Relaxed structures from a DFT study of PO adsorbed on Al-terminated Al3Ta(110)

They can include metastable forms and reference structures, such as a clean host or a free molecule. Learned potentials proposed many of the starting structures, and made any amorphous part.

A slab (Al66OPTa18), relaxed in rev-vdW-DF2 with the first 48 atoms held:
86
Lattice="10.8783 0 0 -2.7196 12.8247 0 0 0 22.5" pbc="T T F"
Al 1.36 2.138 6
Al 4.079 2.138 6
Al 6.799 2.138 6
Al 9.518 2.138 6
Al -1.36 6.412 6
Al 1.36 6.412 6
Al 4.079 6.412 6
Al 6.799 6.412 6
Al -1.36 10.687 6
Al 1.36 10.687 6
Al 4.079 10.687 6
Al 6.799 10.687 6
Al 0 0 7.36
Ta 2.72 0 7.36
Al 5.439 0 7.36
Ta 8.159 0 7.36
Ta 0 4.275 7.36
Al 2.72 4.275 7.36
Ta 5.439 4.275 7.36
Al 8.159 4.275 7.36
Al 0 8.55 7.36
Ta 2.72 8.55 7.36
Al 5.439 8.55 7.36
Ta 8.159 8.55 7.36
Al 1.36 2.138 8.72
Al 4.079 2.138 8.72
Al 6.799 2.138 8.72
Al 9.518 2.138 8.72
Al -1.36 6.412 8.72
Al 1.36 6.412 8.72
Al 4.079 6.412 8.72
Al 6.799 6.412 8.72
Al -1.36 10.687 8.72
Al 1.36 10.687 8.72
Al 4.079 10.687 8.72
Al 6.799 10.687 8.72
Ta 0 0 10.079
Al 2.72 0 10.079
Ta 5.439 0 10.079
Al 8.159 0 10.079
Al 0 4.275 10.079
Ta 2.72 4.275 10.079
Al 5.439 4.275 10.079
Ta 8.159 4.275 10.079
Ta 0 8.55 10.079
Al 2.72 8.55 10.079
Ta 5.439 8.55 10.079
Al 8.159 8.55 10.079
Al 1.367 2.135 11.395
Al 6.793 2.148 11.442
Al 9.519 2.132 11.397
Al 1.358 6.416 11.413
Al 4.074 6.411 11.414
Al 6.797 6.404 11.412
Al 9.516 6.414 11.41
Al -1.362 10.681 11.411
Al 1.36 10.688 11.41
Al 4.077 10.686 11.411
Al 6.8 10.681 11.408
Al 4.088 2.148 11.463
Ta 2.709 0.006 12.787
Ta 0 4.282 12.777
Ta 8.159 8.549 12.785
Ta 2.713 8.559 12.784
Ta 5.448 12.812 12.762
Ta 5.435 4.26 12.865
Al 5.433 0.03 12.988
Al 2.71 4.258 12.995
Al 8.171 4.256 12.987
Al -0.003 8.552 13.006
Al 5.434 8.563 13
Al 8.152 12.802 12.978
Al 1.292 2.116 14.016
Al 9.563 2.126 14.032
Al 4.068 6.448 14.049
Al 6.798 6.438 14.049
Al 6.959 2 14.149
Al 1.356 6.419 14.053
Al 9.517 6.41 14.051
Al -1.36 10.693 14.051
Al 1.354 10.698 14.051
Al 4.078 10.69 14.053
Al 6.797 10.685 14.051
Al 3.924 2.047 14.222
P 5.663 3.52 15.379
O 4.322 2.642 15.851

A slab (Al66OPTa18), relaxed in rev-vdW-DF2 with the first 48 atoms held:
86
Lattice="10.8783 0 0 -2.7196 12.8247 0 0 0 22.5" pbc="T T F"
Al 1.36 2.138 6
Al 4.079 2.138 6
Al 6.799 2.138 6
Al 9.518 2.138 6
Al -1.36 6.412 6
Al 1.36 6.412 6
Al 4.079 6.412 6
Al 6.799 6.412 6
Al -1.36 10.687 6
Al 1.36 10.687 6
Al 4.079 10.687 6
Al 6.799 10.687 6
Al 0 0 7.36
Ta 2.72 0 7.36
Al 5.439 0 7.36
Ta 8.159 0 7.36
Ta 0 4.275 7.36
Al 2.72 4.275 7.36
Ta 5.439 4.275 7.36
Al 8.159 4.275 7.36
Al 0 8.55 7.36
Ta 2.72 8.55 7.36
Al 5.439 8.55 7.36
Ta 8.159 8.55 7.36
Al 1.36 2.138 8.72
Al 4.079 2.138 8.72
Al 6.799 2.138 8.72
Al 9.518 2.138 8.72
Al -1.36 6.412 8.72
Al 1.36 6.412 8.72
Al 4.079 6.412 8.72
Al 6.799 6.412 8.72
Al -1.36 10.687 8.72
Al 1.36 10.687 8.72
Al 4.079 10.687 8.72
Al 6.799 10.687 8.72
Ta 0 0 10.079
Al 2.72 0 10.079
Ta 5.439 0 10.079
Al 8.159 0 10.079
Al 0 4.275 10.079
Ta 2.72 4.275 10.079
Al 5.439 4.275 10.079
Ta 8.159 4.275 10.079
Ta 0 8.55 10.079
Al 2.72 8.55 10.079
Ta 5.439 8.55 10.079
Al 8.159 8.55 10.079
Al 1.356 2.133 11.405
Al 6.796 2.139 11.403
Al 9.516 2.14 11.414
Al -1.355 6.413 11.41
Al 1.362 6.42 11.418
Al 4.085 6.41 11.417
Al 6.803 6.41 11.41
Al -1.362 10.689 11.392
Al 4.075 10.682 11.395
Al 6.796 10.684 11.412
Al 4.07 2.132 11.453
Al 1.362 10.699 11.464
Ta 8.149 0.002 12.784
Ta -0.001 4.282 12.786
Ta 5.456 4.267 12.787
Ta 8.163 8.534 12.778
Ta 2.738 8.567 12.801
Ta -0.018 12.823 12.819
Al 2.726 12.792 12.899
Al 10.86 0.005 13.003
Al 2.717 4.29 13.015
Al 8.169 4.28 12.999
Al 5.454 8.533 12.99
Al 0.011 8.562 13.033
Al 6.832 2.143 14.047
Al 1.35 2.172 14.037
Al -1.354 6.416 14.05
Al -1.389 10.653 14.004
Al 4.125 10.668 14.028
Al 9.526 2.143 14.058
Al 1.373 6.423 14.059
Al 4.082 6.419 14.064
Al 6.796 6.4 14.055
Al 6.815 10.681 14.055
Al 4.131 2.261 14.207
Al 1.402 10.631 14.214
P 3.429 0.207 15.255
O 1.615 11.712 15.665

A slab (Al66OPTa18), relaxed in rev-vdW-DF2 with the first 48 atoms held:
86
Lattice="10.8783 0 0 -2.7196 12.8247 0 0 0 22.5" pbc="T T F"
Al 1.36 2.138 6
Al 4.079 2.138 6
Al 6.799 2.138 6
Al 9.518 2.138 6
Al -1.36 6.412 6
Al 1.36 6.412 6
Al 4.079 6.412 6
Al 6.799 6.412 6
Al -1.36 10.687 6
Al 1.36 10.687 6
Al 4.079 10.687 6
Al 6.799 10.687 6
Al 0 0 7.36
Ta 2.72 0 7.36
Al 5.439 0 7.36
Ta 8.159 0 7.36
Ta 0 4.275 7.36
Al 2.72 4.275 7.36
Ta 5.439 4.275 7.36
Al 8.159 4.275 7.36
Al 0 8.55 7.36
Ta 2.72 8.55 7.36
Al 5.439 8.55 7.36
Ta 8.159 8.55 7.36
Al 1.36 2.138 8.72
Al 4.079 2.138 8.72
Al 6.799 2.138 8.72
Al 9.518 2.138 8.72
Al -1.36 6.412 8.72
Al 1.36 6.412 8.72
Al 4.079 6.412 8.72
Al 6.799 6.412 8.72
Al -1.36 10.687 8.72
Al 1.36 10.687 8.72
Al 4.079 10.687 8.72
Al 6.799 10.687 8.72
Ta 0 0 10.079
Al 2.72 0 10.079
Ta 5.439 0 10.079
Al 8.159 0 10.079
Al 0 4.275 10.079
Ta 2.72 4.275 10.079
Al 5.439 4.275 10.079
Ta 8.159 4.275 10.079
Ta 0 8.55 10.079
Al 2.72 8.55 10.079
Ta 5.439 8.55 10.079
Al 8.159 8.55 10.079
Al 1.363 2.138 11.429
Al 4.074 2.128 11.423
Al 6.798 2.138 11.413
Al 9.521 2.148 11.421
Al -1.356 6.424 11.447
Al 1.356 6.422 11.45
Al 4.079 6.407 11.413
Al 6.799 6.408 11.413
Al 4.083 10.688 11.402
Al 6.796 10.69 11.401
Al -1.365 10.689 11.46
Al 1.364 10.686 11.457
Ta 2.764 8.546 12.717
Ta 8.114 8.544 12.717
Ta 8.159 0.011 12.797
Ta 0 4.324 12.822
Ta 5.439 4.266 12.806
Al 0 8.6 12.819
Ta 0.001 12.803 12.824
Al 2.71 4.313 13.031
Al 8.168 4.317 13.03
Al 5.439 8.542 12.979
Al -2.714 12.8 13.041
Al 2.714 12.791 13.035
Al 6.803 2.14 14.05
Al 4.104 10.654 14.032
Al 6.78 10.655 14.03
Al 1.355 2.146 14.071
Al 4.068 2.13 14.061
Al 9.532 2.157 14.059
Al 4.084 6.452 14.055
Al 6.791 6.452 14.055
Al -1.348 6.571 14.174
Al 1.349 6.572 14.174
Al -1.39 10.546 14.211
Al 1.389 10.544 14.21
O 0 7.497 15.23
P 0 9.24 15.73
